Relaxed point defects in KLa2CuSe4 (Cmcm)

Each is one defect in a periodic cell, named by the atoms that it adds and removes. Nearby atoms may have rearranged, and its site needn't be the most stable one. Unless it was free, the lattice is the bulk crystal's, which may come from another functional.

One Cu vacancy (Cu5K6La12Se24, charge +1), loosely relaxed in r2SCAN+rVV10:
47
Lattice="-6.4009 -7.2624 0 6.4009 -7.2624 0 0 0 14.6423" pbc="T T T"
Se -2.122 -7.254 0.037
Se -0.002 -0.035 0.018
La 0.006 -9.272 0.95
La -4.213 -9.164 1.022
La 4.219 -9.164 1.021
Se -2.137 -11.148 1.746
Se 2.144 -11.148 1.745
Se 0.002 -3.62 2.441
K 0.002 -13.058 3.658
Cu -2.078 -9.592 3.657
Cu 2.089 -9.594 3.658
Se 0.006 -8.22 3.659
Se -4.049 -8.129 3.659
Se 4.056 -8.126 3.657
K -2.156 -5.722 3.658
K 2.158 -5.721 3.658
Se 0.002 -3.621 4.877
Se -2.136 -11.147 5.569
Se 2.143 -11.149 5.57
La -4.214 -9.166 6.296
La 4.217 -9.167 6.292
La 0.006 -9.274 6.368
Se -2.122 -7.254 7.284
Se 2.121 -7.274 7.321
Se -0.004 -0.036 7.3
La -4.282 -5.29 8.223
La 4.267 -5.291 8.223
La -0.004 -5.4 8.289
Se -2.067 -3.434 8.969
Se 2.057 -3.429 8.965
Se -0.006 -10.664 9.054
Cu -0.006 -12.199 10.979
K -2.182 -8.891 10.979
K 2.177 -8.891 10.98
Se -4.254 -6.267 10.979
Se -0.001 -6.342 10.979
Se 4.24 -6.259 10.979
Cu -2.148 -4.923 10.979
Cu 2.133 -4.911 10.98
K -0.008 -1.558 10.981
Se -0.006 -10.665 12.906
Se -2.068 -3.435 12.989
Se 2.057 -3.429 12.996
La -0.005 -5.402 13.671
La -4.281 -5.293 13.736
La 4.267 -5.294 13.736
Se 2.12 -7.274 14.638

One Cu vacancy (Cu5K6La12Se24, atomic moments summing to 0.8 μB), loosely relaxed in r2SCAN+rVV10:
47
Lattice="-6.4009 -7.2624 0 6.4009 -7.2624 0 0 0 14.6423" pbc="T T T"
Se 6.397 -7.256 0.061
La 0.001 -9.226 0.884
La -4.267 -9.232 0.982
La 4.27 -9.233 0.977
Se 0.001 -3.834 1.695
Se -2.101 -11.139 1.755
Se 2.101 -11.143 1.75
K -0.001 -13.08 3.66
Cu -2.061 -9.587 3.673
Cu 2.072 -9.595 3.666
Se 0.004 -8.227 3.667
Se -3.987 -8.119 3.668
Se 3.989 -8.125 3.667
K -2.043 -5.567 3.661
K 2.045 -5.566 3.659
Se -2.099 -11.146 5.577
Se 2.101 -11.148 5.58
Se 0.001 -3.839 5.63
La -4.27 -9.241 6.349
La 0.003 -9.23 6.446
La 4.274 -9.242 6.352
Se 6.397 -7.262 7.274
Se -2.136 -7.304 7.395
Se 2.131 -7.302 7.39
La -4.27 -5.313 8.23
La -0.005 -5.284 8.214
La 4.252 -5.309 8.229
Se 2.152 -3.395 9.049
Se -0.006 -10.681 9.064
Se -2.162 -3.399 9.052
Cu -0.016 -12.219 10.988
K -2.127 -8.824 10.981
K 2.115 -8.826 10.981
Se -4.287 -6.301 10.987
Se -0.005 -6.257 10.986
Se 4.265 -6.299 10.987
Cu -2.167 -4.933 10.989
Cu 2.142 -4.924 10.99
K -0.006 -1.604 10.982
Se -0.007 -10.674 12.906
Se -2.163 -3.393 12.921
Se 2.153 -3.388 12.925
La -4.274 -5.308 13.742
La 4.254 -5.304 13.744
La -0.005 -5.277 13.753
Se -2.132 -7.292 14.582
Se 2.126 -7.291 14.586

One Cu vacancy (Cu11K12La24Se48, charge -1), relaxed in r2SCAN+rVV10:
95
Lattice="-12.8018 0 0 0 14.5248 0 0 0 -14.6423" pbc="T T T"
Se 0 0.022 -14.601
La -8.54 5.323 -13.73
La -4.261 5.323 -13.73
La 0 5.316 -13.728
La -6.405 12.58 -13.716
La -10.682 12.567 -13.638
La -2.121 12.566 -13.64
Se 0 10.666 -12.951
Se -10.67 3.418 -12.911
Se -6.4 3.44 -12.92
Se -2.13 3.418 -12.911
Se -8.516 10.665 -12.904
Se -4.287 10.665 -12.906
K 0.001 1.485 -10.982
K -8.483 1.644 -10.982
K -4.316 1.643 -10.983
Cu -10.668 4.941 -10.981
Cu -2.132 4.942 -10.981
Cu -6.401 4.969 -10.981
Se -12.8 6.301 -10.982
Se -8.543 6.315 -10.982
Se -4.256 6.315 -10.982
K -6.4 8.841 -10.981
K -10.701 8.879 -10.981
K -2.098 8.88 -10.982
Cu -8.472 12.201 -10.979
Cu -4.328 12.201 -10.981
Se -6.399 13.587 -10.981
Se -10.46 13.668 -10.981
Se -2.338 13.666 -10.982
Se -10.669 3.417 -9.052
Se -2.13 3.417 -9.053
Se -8.513 10.663 -9.057
Se -4.285 10.663 -9.058
Se -6.4 3.439 -9.043
Se -12.8 10.665 -9.011
La -10.679 12.566 -8.324
La -2.118 12.566 -8.324
La -12.8 5.316 -8.235
La -8.539 5.326 -8.233
La -4.261 5.323 -8.234
La -6.399 12.579 -8.246
Se -12.8 0.021 -7.362
Se -10.667 7.268 -7.302
Se -6.398 7.278 -7.308
Se -2.133 7.266 -7.303
Se -8.53 14.522 -7.29
Se -4.267 14.522 -7.291
La -10.668 1.958 -6.41
La -6.399 1.971 -6.404
La -2.131 1.959 -6.411
La -8.54 9.25 -6.396
La -4.257 9.251 -6.396
La 0.001 9.258 -6.403
Se -12.8 3.866 -5.591
Se -8.541 3.868 -5.589
Se -4.258 3.869 -5.588
Se -10.657 11.149 -5.597
Se -6.399 11.137 -5.585
Se -2.143 11.15 -5.597
Se -10.672 0.979 -3.66
Se -6.4 0.986 -3.66
Se -2.129 0.979 -3.661
Cu -8.537 2.335 -3.661
Cu -4.263 2.334 -3.661
Cu 0.001 2.336 -3.661
K -10.672 5.715 -3.661
K -6.4 5.705 -3.662
K -2.127 5.715 -3.661
Se -8.534 8.244 -3.659
Se -4.267 8.243 -3.66
Se 0 8.248 -3.66
Cu -10.668 9.614 -3.66
Cu -6.4 9.598 -3.66
Cu -2.133 9.613 -3.661
K 0.001 12.95 -3.662
K -8.536 12.968 -3.661
K -4.265 12.968 -3.662
Se -8.542 3.868 -1.733
Se -4.258 3.869 -1.734
Se 0.001 3.865 -1.731
Se -6.401 11.137 -1.735
Se -10.66 11.151 -1.724
Se -2.145 11.151 -1.725
La -10.668 1.96 -0.911
La -6.399 1.972 -0.917
La -2.132 1.959 -0.911
La -8.545 9.253 -0.922
La -4.26 9.252 -0.925
La -0.003 9.26 -0.916
Se -8.532 -0.001 -0.031
Se -10.668 7.268 -0.018
Se -6.401 7.278 -0.012
Se -2.135 7.267 -0.018
Se -4.27 14.522 -0.03
